Relaxed structures: Mo(110) on TaN(10−10) (tungsten carbide structure)

The metal film is strained to fit the substrate, and the learned potential PET-MAD placed it. DFT then relaxed the substrate's upper half and the film's two nearest planes, with the rest of the film rigid.

The substrate's slab alone (40 N and 40 Ta atoms), relaxed in r2SCAN+rVV10:
80
Lattice="-5.8596 -5.76 0 5.8596 -8.6401 0 0 0 28.2445" pbc="T T F"
N -0.025 -11.538 5.5
N 2.905 -11.538 5.5
N -2.955 -8.658 5.5
N -0.025 -8.658 5.5
N 2.905 -8.658 5.5
N 5.835 -8.658 5.5
N -2.955 -5.778 5.5
N -0.025 -5.778 5.5
N 2.905 -5.778 5.5
N -0.025 -2.898 5.5
Ta 1.441 -12.977 5.958
Ta -1.488 -10.097 5.958
Ta 1.441 -10.097 5.958
Ta 4.371 -10.097 5.958
Ta -4.418 -7.217 5.958
Ta -1.488 -7.217 5.958
Ta 1.441 -7.217 5.958
Ta 4.371 -7.217 5.958
Ta -1.488 -4.337 5.958
Ta 1.441 -4.337 5.958
Ta 0 -11.521 8.303
Ta -2.93 -8.641 8.303
Ta 0 -8.641 8.303
Ta 2.93 -8.641 8.303
Ta -2.93 -5.761 8.303
Ta 0 -5.761 8.303
Ta 2.93 -5.761 8.303
Ta -2.93 -2.881 8.303
Ta 0 -2.881 8.303
Ta 0 -0.001 8.303
N -1.465 -10.08 9.175
N 1.465 -10.08 9.175
N -4.395 -7.2 9.175
N -1.465 -7.2 9.175
N 1.465 -7.2 9.175
N 4.395 -7.2 9.175
N -4.395 -4.32 9.175
N -1.465 -4.32 9.175
N 1.465 -4.32 9.175
N -1.465 -1.44 9.175
Ta -1.465 -11.52 10.866
Ta 1.465 -11.52 10.866
Ta -1.465 -8.64 10.866
Ta 1.465 -8.64 10.866
Ta 4.395 -8.64 10.866
Ta -4.395 -5.76 10.866
Ta -1.465 -5.76 10.866
Ta 1.465 -5.76 10.866
Ta -1.465 -2.88 10.866
Ta 1.465 -2.88 10.866
N 0 -12.96 11.704
N 0 -10.08 11.704
N 2.93 -10.08 11.704
N -2.929 -7.2 11.704
N 0 -7.2 11.704
N 2.93 -7.2 11.704
N -2.929 -4.32 11.704
N 0 -4.32 11.704
N 2.93 -4.32 11.704
N 0 -1.44 11.704
Ta 0 -11.521 13.458
Ta -2.929 -8.641 13.458
Ta 0 -8.641 13.458
Ta 2.93 -8.641 13.458
Ta -2.929 -5.761 13.458
Ta 0 -5.761 13.458
Ta 2.93 -5.761 13.458
Ta -2.929 -2.881 13.458
Ta 0 -2.881 13.458
Ta 0 -0.001 13.458
N -1.465 -10.081 14.061
N 1.465 -10.081 14.061
N -4.395 -7.201 14.061
N -1.465 -7.201 14.061
N 1.465 -7.201 14.061
N 4.395 -7.201 14.061
N -4.395 -4.321 14.061
N -1.465 -4.321 14.061
N 1.465 -4.321 14.061
N -1.465 -1.44 14.061

The strained film alone (48 Mo atoms), relaxed in r2SCAN+rVV10:
48
Lattice="-5.8596 -5.76 0 5.8596 -8.6401 0 0 0 28.2445" pbc="T T F"
Mo 0.339 -11.019 16.461
Mo -2.103 -9.819 16.461
Mo 2.292 -9.099 16.461
Mo -0.149 -7.899 16.461
Mo 4.245 -7.179 16.461
Mo -2.591 -6.699 16.461
Mo 1.804 -5.979 16.461
Mo -5.033 -5.499 16.461
Mo -0.638 -4.779 16.461
Mo -3.079 -3.579 16.461
Mo 1.315 -2.859 16.461
Mo -1.126 -1.659 16.461
Mo 0.581 -12.572 18.584
Mo -1.861 -11.371 18.584
Mo 2.534 -10.651 18.584
Mo 0.093 -9.452 18.584
Mo 4.487 -8.731 18.584
Mo -2.349 -8.251 18.584
Mo 2.046 -7.531 18.584
Mo -4.79 -7.051 18.584
Mo -0.396 -6.331 18.584
Mo -2.837 -5.131 18.584
Mo 1.558 -4.411 18.584
Mo -0.884 -3.211 18.584
Mo 0.339 -11.011 20.801
Mo -2.103 -9.811 20.801
Mo 2.292 -9.091 20.801
Mo -0.15 -7.891 20.801
Mo 4.245 -7.171 20.801
Mo -2.591 -6.691 20.801
Mo 1.804 -5.971 20.801
Mo -5.033 -5.491 20.801
Mo -0.638 -4.771 20.801
Mo -3.079 -3.571 20.801
Mo 1.315 -2.851 20.801
Mo -1.126 -1.651 20.801
Mo 0.583 -12.571 23.024
Mo -1.859 -11.371 23.024
Mo 2.536 -10.651 23.024
Mo 0.095 -9.451 23.024
Mo 4.489 -8.731 23.024
Mo -2.347 -8.251 23.024
Mo 2.048 -7.531 23.024
Mo -4.788 -7.051 23.024
Mo -0.394 -6.331 23.024
Mo -2.835 -5.131 23.024
Mo 1.56 -4.411 23.024
Mo -0.882 -3.211 23.024
